Relaxed surfaces of W2B (I4/mcm)

Miller indices refer to the conventional cell with roughly a = 5.6 Å, c = 4.7 Å. A slab's termination, or an adsorbate's site, needn't be the most stable one. Unless it was free, the lattice is the bulk crystal's, which may come from another functional.

A (310) slab (12 B and 24 W atoms), relaxed in r2SCAN with the first 12 atoms held:
36
Lattice="4.7582 0 0 -2.3791 8.7926 0 0 0 24.164" pbc="T T F"
W 0 3.833 10.921
W 0 6.752 10.887
B 1.19 0 11.203
B 3.569 0 11.203
W 2.379 2.04 11.518
W 2.379 4.96 11.485
W 0 1.477 12.646
W 2.379 7.35 12.679
B 1.19 3.517 12.961
B 3.569 3.517 12.961
W 0 8.477 13.243
W 0 5.557 13.277
W 2.378 5.574 7.513
W 2.38 8.474 7.505
B 0.864 1.811 7.766
B 3.895 1.811 7.766
W 0 3.913 8.102
W -0.001 6.692 8.108
W 2.38 0.419 8.85
W 2.379 3.122 8.969
B -1.346 5.274 9.484
B 1.346 5.274 9.484
W 2.379 7.39 9.741
W 0.001 1.426 9.866
W 2.378 2.091 14.298
W 2.38 4.92 14.423
B -1.346 7.035 14.68
B 1.346 7.035 14.68
W 0 0.395 15.195
W -0.001 3.098 15.314
W 0.001 5.618 16.056
W 0 8.396 16.062
B 1.515 1.706 16.398
B 3.242 1.706 16.398
W 2.378 3.835 16.659
W 2.38 6.735 16.651

A (213) slab (16 B and 32 W atoms), relaxed in r2SCAN:
48
Lattice="4.5959 0 0 -1.2316 11.9708 0 0 0 24.7694" pbc="T T F"
W 2.997 0.43 7.651
B -0.364 11.707 7.665
W -0.453 5.762 7.864
W 0.525 9.626 7.884
W 2.949 3.112 8.074
B 0.628 3.738 8.051
B 0.74 7.501 8.821
W 3 8.109 8.775
W 0.723 1.608 8.877
W 1.838 5.476 9.042
W 2.883 10.761 9.243
B 0.517 11.454 9.313
B 1.895 3.33 10.179
W 4.174 3.988 10.185
W 3.014 1.256 10.351
W 0.695 9.296 10.369
B 1.803 7.252 10.626
W -0.475 6.611 10.663
W -0.413 11.727 11.446
B 1.915 11.086 11.481
W 1.932 5.122 11.713
W 3.001 9.014 11.728
B 2.995 3.005 11.921
W 0.74 2.363 11.952
B 3.163 6.889 12.848
W 0.822 7.531 12.817
W 3.157 0.88 13.041
W -0.37 4.772 13.056
W 0.743 10.138 13.324
B 3.011 10.779 13.289
B -0.241 2.642 14.143
W 2.037 3.283 14.106
W 0.867 0.599 14.401
W 3.144 8.638 14.418
W 1.983 5.906 14.584
B -0.333 6.564 14.59
B -0.187 10.411 15.456
W 2.043 11.104 15.526
W -0.276 4.418 15.727
B 0.822 2.393 15.949
W 0.839 8.287 15.892
W 3.157 1.785 15.994
B 0.934 6.156 16.719
W 3.209 6.782 16.695
W 1.037 0.268 16.886
W 2.015 4.133 16.905
W 3.16 9.464 17.119
B 0.695 10.158 17.104

A (314) slab (22 B and 44 W atoms), relaxed in r2SCAN:
66
Lattice="4.5959 0 0 2.1328 16.247 0 0 0 24.9467" pbc="T T F"
W 0.799 1.193 7.568
W 6.444 14.866 7.612
B 4.124 15.43 7.678
B 5.478 7.194 7.816
W 1.77 5.128 7.895
W 2.98 7.96 7.904
W 2.992 10.642 8.418
W 4.113 13.272 8.384
B 1.914 2.94 8.567
W 3.092 0.949 8.731
W 4.196 3.544 8.674
B 5.304 11.184 8.667
W 5.298 8.964 9.152
W 4.112 6.149 9.319
B 1.751 6.83 9.47
B 5.176 14.993 9.516
W 1.811 12.946 9.658
W 2.928 15.591 9.776
W 1.924 4.592 10.342
W 0.796 1.924 10.406
B 1.742 10.683 10.383
B 3.086 2.526 10.545
W 2.994 8.545 10.616
W 4.086 11.238 10.654
W 3.167 0.275 11.335
W 4.187 13.827 11.317
B 3.129 6.323 11.554
W 5.403 6.95 11.601
B 1.922 14.439 11.603
W 4.23 4.248 11.674
W 1.914 12.181 12.245
W 5.388 9.525 12.253
B 4.284 2.057 12.478
B 3.105 10.11 12.468
W 2.001 2.642 12.693
W 3.012 16.233 12.702
W 1.987 5.216 13.346
W 3.159 7.919 13.273
B 3.004 13.975 13.344
B 4.26 5.843 13.393
W 4.222 11.892 13.612
W 5.335 14.586 13.629
W 3.303 0.929 14.292
W 4.395 3.622 14.33
B 4.303 9.641 14.402
W 1.998 10.243 14.541
B 1.052 1.484 14.564
W 5.465 7.574 14.604
W 1.998 12.822 15.17
W 3.116 15.468 15.289
B 4.346 13.421 15.431
B 1.042 5.336 15.476
W 3.277 6.018 15.628
W 2.091 3.203 15.795
W 4.297 11.217 16.215
B 2.085 0.983 16.279
W 3.193 8.622 16.272
B 5.475 9.226 16.38
W 4.397 1.525 16.529
W 5.409 15.142 16.563
W 4.41 4.206 17.043
B 1.911 4.973 17.13
W 1.024 7.039 17.052
B 5.398 12.984 17.269
W 3.078 13.548 17.334
W 1.994 10.974 17.378

A (413) slab (20 B and 40 W atoms), relaxed in r2SCAN:
60
Lattice="4.5959 0 0 1.5619 15.5801 0 0 0 25.5283" pbc="T T F"
B 4.277 13.548 7.554
W 2.755 0.274 7.853
W 1.992 14.043 7.872
B 3.995 2.322 8.344
B 3.273 12.261 8.301
W 5.483 11.759 8.585
W 1.72 2.717 8.821
W 4.027 4.543 8.792
W 3.025 10.03 8.838
W 0.383 0.501 9.463
B 5.12 6.6 9.545
W 2.904 7.153 9.746
W 5.308 8.941 9.658
W 4.222 14.177 9.78
B 2.671 0.948 10.054
W 1.704 4.835 10.445
B 1.771 10.862 10.573
W 3.909 2.946 10.708
W 1.939 13.273 10.718
W 4.075 11.432 10.82
B 4.051 5.418 10.894
B 3.086 15.273 11.453
W 2.95 9.044 11.587
W 1.576 2.05 11.762
W 5.126 7.278 11.783
W 3.841 0.111 11.91
B 5.295 9.688 11.854
B 2.723 3.966 12.487
W 2.824 6.309 12.735
W 4.154 13.418 12.665
W 1.772 11.554 12.793
W 5.038 4.445 12.863
B 1.873 13.897 13.041
W 3.789 2.172 13.618
B 3.897 8.175 13.674
W 4.066 10.585 13.746
W 1.458 0.234 13.766
W 1.646 8.819 13.942
B 1.51 2.591 14.076
B 5.141 12.445 14.634
W 5.117 6.431 14.709
W 2.657 4.591 14.81
W 5.283 14.917 14.821
B 2.825 7.002 14.955
W 2.892 13.028 15.083
B 0.362 1.336 15.475
W 0.374 3.686 15.749
W 1.692 10.71 15.782
W 3.884 8.922 15.871
B 4.072 11.264 15.983
W 2.651 1.782 16.065
W 1.571 7.833 16.69
W 5.164 13.321 16.737
W 2.876 15.147 16.708
W 3.709 6.104 16.943
B 1.322 5.602 17.227
B 5.196 15.541 17.184
W 0.279 2.009 17.676
W 2.604 3.821 17.657
B 4.914 4.315 17.975
